Relaxed crystal structures

Y3Cu3Sb4 (I-43d), relaxed in r2SCAN+rVV10:
{"group": "I-43d", "cell": {"a": 9.526}, "sites": [["Y", "12a", 0.375, 0, 0.25], ["Cu", "12b", 0.875, 0, 0.25], ["Sb", "16c", 0.0787, 0.0787, 0.0787]]}

Lu3Cu3Sb4 (I-43d), relaxed in r2SCAN+rVV10:
{"group": "I-43d", "cell": {"a": 9.398}, "sites": [["Lu", "12a", 0.375, 0, 0.25], ["Cu", "12b", 0.875, 0, 0.25], ["Sb", "16c", 0.0794, 0.0794, 0.0794]]}

Nd3Cu3Sb4 (I-43d), relaxed in r2SCANh:
{"group": "I-43d", "cell": {"a": 9.741}, "sites": [["Nd", "12a", 0.375, 0, 0.25], ["Cu", "12b", 0.875, 0, 0.25], ["Sb", "16c", 0.0781, 0.0781, 0.0781]]}

Na2CuSb (Cmcm), relaxed in r2SCAN+rVV10:
{"group": "Cmcm", "cell": {"a": 9.229, "b": 7.623, "c": 5.442}, "sites": [["Na", "8g", 0.3239, 0.1478, 0.25], ["Cu", "4a", 0, 0, 0], ["Sb", "4c", 0, 0.2747, 0.25]]}

Nd3Cu3Sb4 (R-3m), relaxed in r2SCAN+rVV10:
{"group": "R-3m", "cell": {"a": 4.382, "c": 44.01}, "sites": [["Nd", "3a", 0, 0, 0], ["Nd", "6c", 0, 0, 0.4189], ["Cu", "3b", 0, 0, 0.5], ["Cu", "6c", 0, 0, 0.1895], ["Sb", "6c", 0, 0, 0.2905], ["Sb", "6c", 0, 0, 0.1284]]}

Nd3Cu3Sb4 (R3m), relaxed in r2SCAN+rVV10:
{"group": "R3m", "cell": {"a": 9.003, "c": 10.97}, "sites": [["Nd", "9b", 0.1673, 0.8327, 0.3333], ["Cu", "9b", 0.8998, 0.1002, 0.9391], ["Sb", "9b", 0.8397, 0.1603, 0.164], ["Sb", "3a", 0, 0, 0.4987]]}
